Relaxed point defects in SrZr4N6 (Cmcm)

Each is one defect in a periodic cell, named by the atoms that it adds and removes. Nearby atoms may have rearranged, and its site needn't be the most stable one. Unless it was free, the lattice is the bulk crystal's, which may come from another functional.

One N vacancy (N59Sr10Zr40, charge +3), loosely relaxed in r2SCAN:
109
Lattice="-8.1127 -5.4023 0 8.1127 -5.4023 0 0 0 16.8536" pbc="T T T"
N -6.487 -5.403 0.012
N -3.265 -5.399 0.005
N 3.264 -5.399 0.005
N 6.485 -5.403 0.012
N 0 -5.436 0.06
Zr -0.001 -9.382 0.793
Zr -4.869 -4.003 0.796
Zr 4.867 -4.003 0.795
Zr -1.671 -3.92 0.772
Zr 1.667 -3.919 0.772
N -1.6 -7.929 1.338
N 1.601 -7.93 1.335
N 0 -2.531 1.33
N -3.249 -2.551 1.355
N 3.25 -2.551 1.355
Zr -0.001 -6.351 1.919
Zr -3.223 -6.505 2.336
Zr 3.223 -6.503 2.337
Zr -1.62 -1.099 2.329
Zr 1.619 -1.098 2.329
N -0.001 -10.497 2.543
N -4.864 -5.119 2.545
N -1.581 -5.135 2.516
N 1.579 -5.135 2.516
N 4.862 -5.12 2.545
Sr -1.653 -9.245 4.213
Sr 1.652 -9.246 4.213
N -3.13 -7.271 4.213
N 3.127 -7.271 4.213
Sr -0.001 -3.755 4.212
Sr -3.239 -3.728 4.213
Sr 3.237 -3.726 4.213
N -1.633 -1.833 4.213
N 1.629 -1.832 4.213
N -0.001 -10.498 5.883
N -4.864 -5.12 5.881
N -1.581 -5.135 5.91
N 1.578 -5.136 5.91
N 4.862 -5.12 5.88
Zr -3.223 -6.505 6.089
Zr 3.222 -6.504 6.088
Zr -1.62 -1.099 6.097
Zr 1.619 -1.098 6.096
Zr -0.002 -6.353 6.508
N -1.601 -7.93 7.088
N 1.602 -7.93 7.09
N -3.249 -2.551 7.071
N 3.25 -2.551 7.07
N 0.001 -2.531 7.095
Zr -0.002 -9.381 7.632
Zr -4.87 -4.002 7.629
Zr 4.866 -4.004 7.631
Zr -1.672 -3.92 7.654
Zr 1.668 -3.919 7.654
N -6.487 -5.403 8.413
N -3.264 -5.4 8.42
N 0 -5.435 8.366
N 3.264 -5.4 8.42
N 6.486 -5.403 8.414
Zr -4.869 -6.809 9.225
Zr 4.869 -6.809 9.226
Zr 0 -1.426 9.21
Zr -1.657 -6.864 9.276
Zr 1.656 -6.864 9.275
N -1.619 -2.877 9.728
N 1.617 -2.878 9.727
N -3.242 -8.258 9.76
N -0.001 -8.269 9.783
N 3.241 -8.258 9.761
Zr -1.613 -9.723 10.775
Zr 1.611 -9.723 10.775
Zr -3.256 -4.3 10.767
Zr -0.001 -4.291 10.779
Zr 3.254 -4.3 10.767
N -1.613 -5.677 10.946
N 1.614 -5.676 10.946
N 0.001 -0.3 10.95
N -4.864 -5.694 10.953
N 4.865 -5.693 10.954
N -1.622 -8.958 12.64
N 1.625 -8.958 12.639
Sr -3.246 -7.054 12.64
Sr 0 -7.062 12.639
Sr 3.245 -7.054 12.64
N -3.243 -3.548 12.639
N 0.001 -3.54 12.639
N 3.246 -3.548 12.639
Sr -1.627 -1.647 12.64
Sr 1.627 -1.647 12.64
N -4.864 -5.693 14.326
N -1.613 -5.677 14.333
N 1.613 -5.676 14.333
N 4.865 -5.693 14.326
N 0.001 -0.299 14.329
Zr -1.613 -9.723 14.504
Zr 1.612 -9.722 14.504
Zr -3.256 -4.301 14.511
Zr -0.001 -4.291 14.5
Zr 3.254 -4.301 14.511
N -3.243 -8.259 15.519
N -0.001 -8.268 15.496
N 3.242 -8.259 15.518
N -1.619 -2.877 15.552
N 1.618 -2.877 15.552
Zr -1.658 -6.865 16.002
Zr 1.658 -6.864 16.004
Zr -4.869 -6.809 16.053
Zr 4.869 -6.81 16.054
Zr 0 -1.426 16.069

One N vacancy (N59Sr10Zr40, charge +1), relaxed in r2SCAN:
109
Lattice="-8.1127 -5.4023 0 8.1127 -5.4023 0 0 0 16.8536" pbc="T T T"
N -6.479 -5.403 0
N -3.252 -5.406 0
N 3.256 -5.401 -0.001
N 6.484 -5.404 -0.001
Zr 0.004 -9.375 0.776
Zr -4.886 -4.016 0.809
Zr 4.894 -4.016 0.808
Zr -1.701 -3.892 0.815
Zr 1.709 -3.892 0.813
N -1.623 -7.931 1.326
N 1.627 -7.933 1.327
N 0.002 -2.545 1.317
N -3.237 -2.566 1.355
N 3.243 -2.565 1.355
Zr -3.217 -6.506 2.329
Zr 3.222 -6.505 2.33
Zr 0.003 -6.546 2.384
Zr -1.615 -1.083 2.37
Zr 1.621 -1.084 2.37
N 0.002 -10.513 2.527
N -4.867 -5.122 2.535
N -1.588 -5.126 2.477
N 1.591 -5.126 2.476
N 4.871 -5.123 2.535
Sr -1.624 -9.16 4.243
Sr 1.629 -9.159 4.242
N -3.238 -7.251 4.203
N 0.001 -7.275 4.236
N 3.239 -7.25 4.203
Sr -3.243 -3.754 4.219
Sr 0.002 -3.765 4.206
Sr 3.247 -3.754 4.22
N -1.617 -1.86 4.222
N 1.618 -1.86 4.222
N 0.002 -10.524 5.905
N -4.865 -5.121 5.901
N -1.62 -5.12 5.899
N 1.623 -5.12 5.899
N 4.868 -5.121 5.901
Zr -3.243 -6.5 6.091
Zr 0.003 -6.491 6.116
Zr 3.248 -6.5 6.091
Zr -1.618 -1.1 6.102
Zr 1.624 -1.1 6.102
N -1.62 -7.947 7.092
N 1.626 -7.947 7.092
N -3.242 -2.546 7.089
N 0.003 -2.543 7.098
N 3.248 -2.546 7.089
Zr 0.001 -9.38 7.635
Zr -4.865 -3.98 7.634
Zr -1.624 -3.977 7.633
Zr 1.626 -3.977 7.633
Zr 4.867 -3.981 7.634
N -6.486 -5.404 8.427
N -3.242 -5.403 8.427
N 0.002 -5.404 8.427
N 3.247 -5.404 8.427
N 6.49 -5.404 8.427
Zr -4.863 -6.827 9.219
Zr -1.622 -6.83 9.22
Zr 1.628 -6.83 9.22
Zr 4.869 -6.827 9.22
Zr 0.003 -1.427 9.218
N -3.243 -8.261 9.764
N 0.002 -8.264 9.755
N 3.247 -8.261 9.764
N -1.622 -2.86 9.762
N 1.625 -2.86 9.762
Zr 0.002 -4.316 10.737
Zr -1.619 -9.707 10.751
Zr 1.623 -9.707 10.751
Zr -3.244 -4.307 10.762
Zr 3.248 -4.307 10.763
N 0.003 -0.283 10.949
N -4.864 -5.687 10.952
N -1.618 -5.687 10.954
N 1.624 -5.687 10.954
N 4.87 -5.686 10.952
N -1.613 -8.947 12.631
N 1.622 -8.947 12.631
Sr -3.242 -7.054 12.634
Sr 3.247 -7.053 12.634
Sr 0.003 -7.042 12.647
N 3.243 -3.556 12.65
N 0.004 -3.533 12.618
Sr -1.624 -1.648 12.611
Sr 1.629 -1.647 12.611
N -3.234 -3.557 12.65
N -4.865 -5.684 14.318
N 4.873 -5.685 14.318
N 0.003 -0.294 14.326
N -1.586 -5.681 14.377
N 1.594 -5.681 14.377
Zr -1.615 -9.723 14.484
Zr 1.62 -9.724 14.483
Zr -3.216 -4.302 14.524
Zr 0.002 -4.261 14.47
Zr 3.222 -4.301 14.524
N 0.003 -8.262 15.536
N -3.238 -8.242 15.499
N 3.243 -8.241 15.498
N -1.622 -2.874 15.525
N 1.628 -2.876 15.527
Zr -1.703 -6.915 16.04
Zr 1.708 -6.915 16.038
Zr -4.887 -6.79 16.045
Zr 4.892 -6.791 16.044
Zr 0.003 -1.433 16.077

One N vacancy (N59Sr10Zr40, charge -1), loosely relaxed in r2SCAN:
109
Lattice="-8.1127 -5.4023 0 8.1127 -5.4023 0 0 0 16.8536" pbc="T T T"
N -6.487 -5.41 0.005
N -3.226 -5.405 0.002
N 3.227 -5.403 0.004
N 6.488 -5.406 0.002
Zr -1.712 -4.051 0.746
Zr 1.714 -4.051 0.748
Zr 0.004 -9.431 0.792
Zr -4.9 -3.978 0.766
Zr 4.908 -3.975 0.768
N 3.236 -2.518 1.348
N -1.632 -7.92 1.366
N 1.634 -7.92 1.368
N -3.233 -2.516 1.352
Zr -6.417 -6.475 2.345
Zr -3.21 -6.531 2.32
Zr 0.004 -6.514 2.3
Zr 3.216 -6.537 2.319
Zr 6.422 -6.475 2.348
N 0.002 -10.555 2.518
N -4.869 -5.111 2.536
N -1.621 -5.087 2.525
N 1.624 -5.088 2.525
N 4.872 -5.113 2.534
Sr -1.614 -9.141 4.21
Sr 1.618 -9.14 4.209
N -3.242 -7.253 4.213
N 3.243 -7.252 4.215
N 0 -7.236 4.207
Sr -3.242 -3.761 4.175
Sr 0.002 -3.785 4.232
Sr 3.247 -3.763 4.177
N -1.617 -1.867 4.217
N 1.619 -1.868 4.215
N 0.002 -10.518 5.895
N -4.868 -5.115 5.894
N -1.623 -5.118 5.903
N 1.626 -5.118 5.903
N 4.872 -5.116 5.895
Zr -3.246 -6.498 6.086
Zr 0.003 -6.505 6.09
Zr 3.251 -6.497 6.087
Zr -1.619 -1.105 6.079
Zr 1.625 -1.104 6.078
N -1.618 -7.949 7.083
N 1.624 -7.95 7.084
N -3.244 -2.544 7.091
N 0.003 -2.549 7.085
N 3.249 -2.544 7.091
Zr 0.002 -9.386 7.63
Zr -4.868 -3.977 7.628
Zr -1.622 -3.978 7.633
Zr 1.626 -3.979 7.633
Zr 4.871 -3.977 7.628
N -6.49 -5.4 8.425
N -3.244 -5.401 8.422
N 0.002 -5.402 8.424
N 3.249 -5.401 8.424
N 6.494 -5.4 8.424
Zr -4.865 -6.82 9.222
Zr -1.619 -6.821 9.226
Zr 1.624 -6.821 9.226
Zr 4.871 -6.821 9.222
Zr 0.002 -1.42 9.226
N -3.243 -8.255 9.76
N 0.002 -8.254 9.763
N 3.246 -8.255 9.761
N -1.621 -2.852 9.764
N 1.624 -2.852 9.763
Zr -1.62 -9.699 10.772
Zr 1.624 -9.699 10.772
Zr -3.245 -4.296 10.769
Zr 0.002 -4.294 10.778
Zr 3.248 -4.296 10.769
N -4.866 -5.683 10.953
N -1.621 -5.682 10.953
N 1.627 -5.682 10.953
N 4.871 -5.682 10.952
N 0.003 -0.282 10.956
N -1.619 -8.946 12.64
N 1.627 -8.944 12.639
N -3.243 -3.543 12.635
N 0.003 -3.547 12.645
N 3.251 -3.543 12.635
Sr -3.243 -7.038 12.662
Sr 0.001 -7.036 12.661
Sr 3.249 -7.037 12.662
Sr -1.623 -1.638 12.665
Sr 1.628 -1.64 12.665
N -4.86 -5.7 14.329
N -1.62 -5.698 14.321
N 1.625 -5.7 14.321
N 4.865 -5.701 14.329
N 0.004 -0.312 14.314
Zr -1.626 -9.668 14.537
Zr 1.631 -9.669 14.532
Zr -3.249 -4.28 14.526
Zr 3.254 -4.277 14.527
Zr 0.004 -4.276 14.551
N -3.249 -8.316 15.505
N 0.003 -8.313 15.493
N 3.254 -8.315 15.507
N -1.616 -2.89 15.518
N 1.617 -2.891 15.511
Zr -1.601 -6.806 16.049
Zr 1.603 -6.81 16.047
Zr 0.004 -1.384 16.027
Zr -4.867 -6.806 16.073
Zr 4.872 -6.807 16.07
N 0.004 -5.417 16.847

One N vacancy (N59Sr10Zr40, charge +2, atomic moments summing to 0.4 μB), loosely relaxed in r2SCAN:
109
Lattice="-8.1127 -5.4023 0 8.1127 -5.4023 0 0 0 16.8536" pbc="T T T"
N -6.475 -5.403 0
N -3.277 -5.406 0.001
N 3.282 -5.401 -0.001
N 6.48 -5.404 0
Zr 0.003 -9.371 0.775
Zr -4.894 -4.021 0.82
Zr 4.9 -4.022 0.819
Zr -1.719 -3.876 0.812
Zr 1.726 -3.875 0.811
N -1.616 -7.936 1.306
N 1.62 -7.938 1.307
N 0.002 -2.548 1.322
N -3.231 -2.566 1.358
N 3.237 -2.565 1.357
Zr -3.232 -6.506 2.336
Zr 3.237 -6.505 2.336
Zr 0.003 -6.561 2.406
N -1.581 -5.142 2.445
N 1.584 -5.142 2.444
Zr -1.607 -1.078 2.385
Zr 1.613 -1.078 2.385
N 0.002 -10.504 2.53
N -4.869 -5.117 2.545
N 4.872 -5.117 2.545
N 0.001 -7.27 4.24
N -3.237 -7.247 4.201
N 3.238 -7.246 4.2
Sr 0.002 -3.766 4.205
Sr -3.244 -3.747 4.237
Sr 3.248 -3.747 4.238
N -1.615 -1.86 4.225
N 1.617 -1.86 4.225
Sr -1.625 -9.16 4.265
Sr 1.63 -9.16 4.265
N 0.002 -10.525 5.908
N -4.865 -5.122 5.904
N -1.619 -5.12 5.899
N 1.622 -5.12 5.899
N 4.869 -5.122 5.904
Zr -3.243 -6.498 6.097
Zr 0.003 -6.485 6.134
Zr 3.248 -6.498 6.098
Zr -1.617 -1.1 6.111
Zr 1.623 -1.1 6.111
N -1.62 -7.944 7.095
N 1.626 -7.944 7.095
N -3.243 -2.546 7.089
N 0.003 -2.542 7.1
N 3.249 -2.546 7.089
Zr 0.002 -9.379 7.639
Zr -4.865 -3.98 7.636
Zr -1.625 -3.974 7.633
Zr 1.628 -3.974 7.633
Zr 4.868 -3.98 7.636
N -6.486 -5.404 8.427
N -3.243 -5.404 8.427
N 0.002 -5.404 8.427
N 3.247 -5.404 8.427
N 6.491 -5.404 8.427
Zr -4.863 -6.827 9.217
Zr -1.624 -6.834 9.22
Zr 1.63 -6.833 9.22
Zr 4.87 -6.827 9.217
Zr 0.003 -1.428 9.214
N -3.244 -8.262 9.764
N 0.002 -8.266 9.754
N 3.248 -8.262 9.764
N -1.621 -2.864 9.759
N 1.625 -2.863 9.758
Zr -1.618 -9.708 10.742
Zr 1.622 -9.707 10.742
Zr 0.002 -4.323 10.719
Zr -3.244 -4.31 10.755
Zr 3.248 -4.309 10.756
N -4.864 -5.685 10.949
N 4.87 -5.685 10.949
N 0.003 -0.282 10.945
N -1.617 -5.688 10.954
N 1.624 -5.688 10.954
N -1.611 -8.947 12.628
N 1.62 -8.947 12.628
Sr -3.243 -7.06 12.615
Sr 3.249 -7.06 12.616
Sr 0.003 -7.042 12.649
N 0.004 -3.537 12.613
Sr -1.625 -1.648 12.588
Sr 1.631 -1.647 12.588
N -3.232 -3.561 12.653
N 3.242 -3.56 12.653
N -4.867 -5.69 14.308
N 4.874 -5.69 14.309
N 0.003 -0.303 14.323
N -1.578 -5.664 14.409
N 1.586 -5.665 14.408
Zr 0.003 -4.247 14.447
Zr -1.607 -9.729 14.469
Zr 1.612 -9.729 14.468
Zr -3.232 -4.302 14.517
Zr 3.238 -4.301 14.518
N 0.003 -8.259 15.531
N -3.231 -8.242 15.496
N 3.236 -8.241 15.495
N -1.615 -2.869 15.547
N 1.621 -2.87 15.547
Zr -1.72 -6.931 16.042
Zr 1.724 -6.931 16.041
Zr -4.895 -6.785 16.034
Zr 4.899 -6.787 16.033
Zr 0.002 -1.437 16.079

One Sr vacancy (N60Sr9Zr40, charge -1, atomic moments summing to 0.7 μB), loosely relaxed in r2SCAN:
109
Lattice="-8.1127 -5.4023 0 8.1127 -5.4023 0 0 0 16.8536" pbc="T T T"
Zr 0 -9.329 0.786
Zr -4.866 -3.986 0.784
Zr -1.615 -3.982 0.787
Zr 1.615 -3.984 0.786
Zr 4.865 -3.987 0.785
N 0.002 -2.513 1.234
N -1.639 -7.952 1.319
N 1.64 -7.952 1.319
N -3.218 -2.554 1.314
N 3.219 -2.553 1.315
Zr -3.272 -6.538 2.333
Zr 3.274 -6.538 2.335
Zr -1.589 -1.089 2.267
Zr 1.592 -1.087 2.263
Zr 0.001 -6.424 2.406
N 0 -10.501 2.484
N -1.677 -5.164 2.471
N 1.676 -5.165 2.47
N -4.883 -5.143 2.499
N 4.882 -5.142 2.5
Sr -1.673 -9.2 4.209
Sr 1.673 -9.199 4.209
N -3.333 -7.309 4.21
N -0.002 -7.315 4.21
N 3.327 -7.31 4.21
Sr -2.968 -3.774 4.209
Sr 2.97 -3.777 4.209
N -1.561 -1.723 4.209
N 1.56 -1.723 4.209
N 0.001 -10.5 5.936
N -1.677 -5.163 5.948
N 1.677 -5.164 5.949
N -4.883 -5.142 5.92
N 4.882 -5.142 5.919
Zr 0.001 -6.423 6.013
Zr -3.272 -6.537 6.085
Zr 3.274 -6.537 6.085
Zr -1.589 -1.088 6.151
Zr 1.592 -1.087 6.155
N -1.64 -7.952 7.099
N 1.64 -7.952 7.1
N -3.217 -2.553 7.104
N 3.219 -2.553 7.104
N 0.002 -2.513 7.184
Zr -0.001 -9.329 7.633
Zr -4.866 -3.985 7.636
Zr -1.615 -3.982 7.632
Zr 1.615 -3.984 7.633
Zr 4.865 -3.987 7.635
N -6.485 -5.397 8.446
N 0.001 -5.396 8.434
N 6.487 -5.397 8.445
N -3.257 -5.404 8.459
N 3.257 -5.403 8.459
Zr -4.867 -6.824 9.238
Zr -1.628 -6.819 9.214
Zr 1.63 -6.82 9.214
Zr 4.87 -6.824 9.237
Zr 0.002 -1.424 9.233
N -3.248 -8.259 9.768
N -0.001 -8.252 9.76
N 3.248 -8.258 9.768
N -1.625 -2.861 9.787
N 1.624 -2.861 9.788
Zr -1.622 -9.705 10.763
Zr 1.622 -9.705 10.763
Zr -3.244 -4.31 10.761
Zr 0 -4.31 10.762
Zr 3.244 -4.311 10.761
N -4.874 -5.689 10.969
N -1.622 -5.694 10.958
N 1.624 -5.694 10.959
N 4.876 -5.689 10.969
N 0.001 -0.271 10.971
N -1.622 -8.94 12.635
N 1.625 -8.94 12.635
Sr -3.248 -7.057 12.639
Sr 0 -7.052 12.64
Sr 3.248 -7.057 12.639
N -3.245 -3.552 12.635
N 0.002 -3.553 12.635
N 3.25 -3.552 12.635
Sr -1.622 -1.658 12.639
Sr 1.622 -1.658 12.639
N -4.873 -5.687 14.305
N -1.622 -5.691 14.315
N 1.624 -5.691 14.315
N 4.876 -5.687 14.305
N 0.001 -0.268 14.302
Zr -1.622 -9.702 14.509
Zr 1.622 -9.702 14.509
Zr -3.244 -4.307 14.512
Zr 0 -4.308 14.51
Zr 3.244 -4.307 14.512
N -3.248 -8.259 15.506
N 0 -8.252 15.514
N 3.247 -8.259 15.507
N -1.624 -2.861 15.486
N 1.624 -2.861 15.486
Zr -4.867 -6.825 16.034
Zr 4.87 -6.825 16.035
Zr 0.002 -1.424 16.039
Zr -1.627 -6.82 16.058
Zr 1.63 -6.82 16.058
N -6.485 -5.397 16.826
N -3.257 -5.404 16.813
N 0 -5.396 16.839
N 3.258 -5.404 16.813
N 6.486 -5.397 16.826

One Zr vacancy (N60Sr10Zr39, charge -4), loosely relaxed in r2SCAN:
109
Lattice="-8.1127 -5.4023 0 8.1127 -5.4023 0 0 0 16.8536" pbc="T T T"
Zr -5.032 -3.951 0.79
Zr -1.685 -3.956 0.785
Zr 1.688 -3.954 0.787
Zr 5.035 -3.951 0.791
N -1.756 -7.761 1.337
N 1.758 -7.76 1.336
N -3.276 -2.555 1.319
N 3.273 -2.553 1.317
N 0 -2.522 1.326
Zr 0.002 -6.592 2.199
Zr -3.244 -6.473 2.28
Zr 3.246 -6.471 2.28
Zr -1.564 -1.042 2.317
Zr 1.566 -1.042 2.319
N -4.914 -5.072 2.529
N -1.623 -5.089 2.515
N 1.622 -5.089 2.515
N 4.915 -5.07 2.531
N 0 -10.649 2.689
Sr -1.607 -9.146 4.145
Sr 1.608 -9.146 4.146
Sr 0 -3.792 4.136
N -3.253 -7.235 4.215
N 0 -7.234 4.174
N 3.251 -7.234 4.215
Sr -3.26 -3.752 4.156
Sr 3.262 -3.753 4.158
N -1.634 -1.898 4.238
N 1.632 -1.898 4.239
N 0 -10.529 5.902
N -4.872 -5.119 5.897
N -1.619 -5.126 5.898
N 1.619 -5.126 5.898
N 4.872 -5.118 5.898
Zr 0.002 -6.519 6.045
Zr -3.247 -6.513 6.063
Zr 3.25 -6.513 6.063
Zr -1.62 -1.128 6.053
Zr 1.622 -1.128 6.053
N -1.619 -7.959 7.089
N 1.621 -7.96 7.088
N -3.248 -2.559 7.102
N 0.001 -2.561 7.109
N 3.25 -2.559 7.101
Zr 0 -9.395 7.617
Zr -4.868 -3.989 7.619
Zr -1.622 -3.991 7.624
Zr 1.621 -3.992 7.624
Zr 4.869 -3.989 7.62
N -6.489 -5.408 8.44
N -3.243 -5.408 8.431
N 0.001 -5.409 8.435
N 3.244 -5.408 8.432
N 6.49 -5.407 8.441
Zr -4.866 -6.826 9.23
Zr -1.618 -6.827 9.235
Zr 1.621 -6.827 9.235
Zr 4.869 -6.826 9.23
Zr 0.001 -1.429 9.232
N -3.241 -8.258 9.769
N 0 -8.26 9.764
N 3.242 -8.258 9.769
N -1.624 -2.859 9.767
N 1.624 -2.859 9.767
Zr -1.622 -9.712 10.782
Zr 1.622 -9.712 10.782
Zr -3.245 -4.296 10.795
Zr 0 -4.3 10.805
Zr 3.245 -4.295 10.795
N -4.861 -5.697 10.961
N -1.62 -5.693 10.966
N 1.622 -5.693 10.966
N 4.863 -5.697 10.962
N 0.001 -0.3 10.966
N -1.629 -8.983 12.635
N 1.633 -8.984 12.635
N -3.242 -3.546 12.639
N 3.246 -3.546 12.64
Sr -3.232 -7.068 12.676
Sr 0.001 -7.071 12.734
Sr 3.233 -7.068 12.677
N 0.002 -3.543 12.653
Sr -1.625 -1.647 12.708
Sr 1.625 -1.647 12.708
N -4.845 -5.707 14.298
N -1.622 -5.67 14.322
N 1.624 -5.668 14.324
N 4.848 -5.706 14.299
N -0.001 -0.273 14.364
Zr -1.615 -9.704 14.573
Zr 1.616 -9.707 14.575
Zr -3.234 -4.334 14.566
Zr 0 -4.274 14.588
Zr 3.236 -4.334 14.566
N 0.002 -8.166 15.306
N -3.181 -8.301 15.506
N 3.182 -8.302 15.506
N -1.636 -2.884 15.511
N 1.637 -2.885 15.512
Zr -1.579 -6.87 16.082
Zr 1.576 -6.871 16.082
Zr -4.86 -6.822 16.075
Zr 4.857 -6.823 16.075
Zr 0 -1.27 16.207
N -6.373 -5.521 16.803
N 6.373 -5.524 16.809
N -3.248 -5.379 16.827
N 0 -5.431 16.843
N 3.255 -5.378 16.831

One Zr vacancy (N60Sr10Zr39, charge -3, atomic moments summing to 0.7 μB), loosely relaxed in r2SCAN:
109
Lattice="-8.1127 -5.4023 0 8.1127 -5.4023 0 0 0 16.8536" pbc="T T T"
N 6.387 -5.537 0.002
Zr -5.027 -3.954 0.793
Zr -1.671 -3.976 0.774
Zr 1.675 -3.975 0.775
Zr 5.03 -3.956 0.793
N 1.757 -7.779 1.349
N -3.258 -2.554 1.335
N 3.258 -2.553 1.334
N 0.001 -2.534 1.318
N -1.755 -7.781 1.351
Zr 0.001 -6.605 2.214
Zr -3.22 -6.473 2.294
Zr 3.222 -6.472 2.293
Zr -1.657 -1.107 2.282
Zr 1.658 -1.107 2.282
N -4.905 -5.083 2.532
N -1.613 -5.092 2.52
N 1.613 -5.092 2.52
N 4.905 -5.082 2.534
N 0 -10.638 2.709
Sr 0.001 -3.785 4.127
Sr -1.632 -9.144 4.168
Sr 1.634 -9.144 4.168
N -0.001 -7.251 4.178
N -3.257 -7.236 4.22
N 3.254 -7.235 4.22
Sr -3.246 -3.737 4.162
Sr 3.247 -3.738 4.164
N -1.619 -1.847 4.204
N 1.617 -1.846 4.203
N 0 -10.521 5.895
N -4.873 -5.113 5.896
N -1.618 -5.117 5.889
N 1.617 -5.117 5.889
N 4.873 -5.113 5.896
Zr 0.001 -6.512 6.044
Zr -3.245 -6.504 6.068
Zr 3.247 -6.504 6.068
Zr -1.619 -1.105 6.068
Zr 1.622 -1.104 6.069
N -1.619 -7.954 7.085
N 1.621 -7.954 7.085
N -3.24 -2.55 7.089
N 3.242 -2.55 7.089
N 0.001 -2.549 7.098
Zr -0.001 -9.382 7.624
Zr -4.866 -3.981 7.623
Zr -1.62 -3.987 7.622
Zr 1.619 -3.987 7.622
Zr 4.866 -3.981 7.623
N -6.487 -5.408 8.422
N -3.242 -5.403 8.425
N 0 -5.404 8.428
N 3.243 -5.403 8.425
N 6.488 -5.408 8.423
Zr -4.867 -6.824 9.229
Zr -1.62 -6.821 9.231
Zr 1.622 -6.821 9.231
Zr 4.87 -6.824 9.229
Zr 0.001 -1.43 9.229
N -3.243 -8.256 9.762
N 0 -8.262 9.753
N 3.243 -8.256 9.762
N -1.622 -2.857 9.764
N 1.622 -2.857 9.764
Zr -1.623 -9.709 10.779
Zr 1.623 -9.709 10.78
Zr -3.244 -4.295 10.792
Zr 0 -4.302 10.8
Zr 3.244 -4.295 10.793
N -4.863 -5.695 10.957
N -1.62 -5.692 10.963
N 1.623 -5.692 10.964
N 4.865 -5.695 10.958
N 0.001 -0.296 10.959
N -1.629 -8.983 12.637
N 1.634 -8.984 12.637
N -3.243 -3.548 12.642
N 3.247 -3.548 12.642
Sr -3.234 -7.064 12.672
Sr 0.001 -7.069 12.729
Sr 3.235 -7.065 12.673
N 0.002 -3.543 12.65
Sr -1.624 -1.647 12.704
Sr 1.625 -1.647 12.703
N -4.853 -5.705 14.311
N -1.623 -5.675 14.326
N 1.625 -5.674 14.328
N 4.856 -5.705 14.312
N 0 -0.272 14.37
Zr -1.611 -9.703 14.566
Zr 1.613 -9.703 14.568
Zr -3.232 -4.332 14.563
Zr 0.001 -4.277 14.575
Zr 3.234 -4.333 14.563
N 0.001 -8.169 15.313
N -3.189 -8.304 15.521
N 3.191 -8.305 15.52
N -1.637 -2.888 15.51
N 1.639 -2.888 15.511
Zr -1.579 -6.875 16.079
Zr 1.577 -6.877 16.079
Zr -4.855 -6.827 16.072
Zr 4.854 -6.827 16.073
Zr 0 -1.291 16.198
N -6.384 -5.534 16.85
N -3.244 -5.385 16.837
N 0.001 -5.439 16.847
N 3.25 -5.386 16.839

One interstitial N atom (N61Sr10Zr40, charge +1), loosely relaxed in r2SCAN:
111
Lattice="-8.1127 -5.4023 0 8.1127 -5.4023 0 0 0 16.8536" pbc="T T T"
N -6.499 -5.415 0.043
Zr -0.032 -9.35 0.754
Zr -1.626 -3.977 0.782
Zr 1.616 -3.97 0.786
Zr 4.856 -3.979 0.78
Zr -4.851 -3.949 0.753
N -1.63 -7.94 1.327
N 1.617 -7.93 1.324
N -3.252 -2.538 1.327
N -0.007 -2.527 1.299
N 3.24 -2.526 1.297
Zr -6.496 -6.394 2.095
Zr -3.248 -6.502 2.326
Zr -0.003 -6.503 2.315
Zr 3.236 -6.501 2.315
Zr -1.632 -1.1 2.324
N -0.052 -10.504 2.467
N -4.832 -5.102 2.47
N -1.628 -5.117 2.517
N 1.614 -5.111 2.517
N 4.861 -5.116 2.516
Sr -1.624 -9.142 4.211
Sr 1.618 -9.102 4.212
N -3.335 -7.261 4.214
N -0.027 -7.221 4.213
N 3.259 -7.222 4.212
N -6.502 -6.181 4.215
Sr -0.045 -3.851 4.212
Sr 3.276 -3.853 4.213
Sr -3.253 -3.74 4.212
N 1.617 -2.022 4.21
N -1.546 -1.857 4.212
N -1.628 -5.117 5.908
N 1.614 -5.111 5.908
N 4.861 -5.115 5.907
N -0.052 -10.505 5.955
N -4.832 -5.104 5.953
Zr -3.246 -6.502 6.101
Zr -0.004 -6.503 6.111
Zr 3.237 -6.5 6.109
Zr -1.632 -1.099 6.099
Zr -6.496 -6.398 6.332
N -1.63 -7.942 7.099
N 1.619 -7.931 7.1
N -3.251 -2.539 7.097
N -0.008 -2.528 7.125
N 3.242 -2.528 7.127
Zr -1.627 -3.978 7.644
Zr 1.615 -3.97 7.639
Zr 4.855 -3.98 7.646
Zr -0.031 -9.351 7.669
Zr -4.851 -3.95 7.671
N -6.498 -5.417 8.38
N -0.007 -5.395 8.433
N 3.237 -5.395 8.433
N -3.233 -5.39 8.457
N 6.467 -5.388 8.455
Zr -1.63 -6.809 9.238
Zr 1.615 -6.817 9.227
Zr 4.863 -6.806 9.236
Zr -4.856 -6.841 9.255
Zr -0.025 -1.439 9.256
N -0.004 -8.257 9.766
N 3.237 -8.256 9.764
N -3.254 -8.249 9.778
N 1.615 -2.852 9.781
N -1.63 -2.846 9.776
Zr -1.634 -9.699 10.769
Zr 1.617 -9.69 10.776
Zr -3.248 -4.297 10.771
Zr -0.004 -4.302 10.775
Zr 3.232 -4.304 10.775
N -4.881 -5.671 10.958
N -1.627 -5.681 10.967
N 1.615 -5.684 10.96
N 4.859 -5.681 10.966
N 0.003 -0.268 10.958
N -1.628 -8.938 12.638
N 1.618 -8.935 12.638
Sr -3.252 -7.047 12.642
Sr -0.008 -7.046 12.641
Sr 3.239 -7.045 12.64
N -3.251 -3.534 12.639
N -0.005 -3.536 12.64
N 3.239 -3.536 12.638
Sr -1.628 -1.643 12.639
Sr 1.616 -1.643 12.641
N -4.882 -5.67 14.32
N -1.627 -5.679 14.312
N 1.616 -5.682 14.319
N 4.86 -5.68 14.312
N 0.001 -0.267 14.32
Zr -1.635 -9.697 14.509
Zr 1.615 -9.689 14.499
Zr -3.25 -4.296 14.509
Zr -0.003 -4.303 14.505
Zr 3.233 -4.302 14.503
N -0.004 -8.257 15.512
N 3.235 -8.256 15.513
N -3.254 -8.248 15.501
N 1.615 -2.852 15.498
N -1.629 -2.846 15.502
Zr -4.855 -6.839 16.024
Zr -1.628 -6.808 16.04
Zr 4.863 -6.808 16.04
Zr -0.025 -1.438 16.022
Zr 1.615 -6.814 16.052
N -3.232 -5.39 16.822
N -0.008 -5.394 16.847
N 3.239 -5.394 16.845
N 6.465 -5.388 16.821
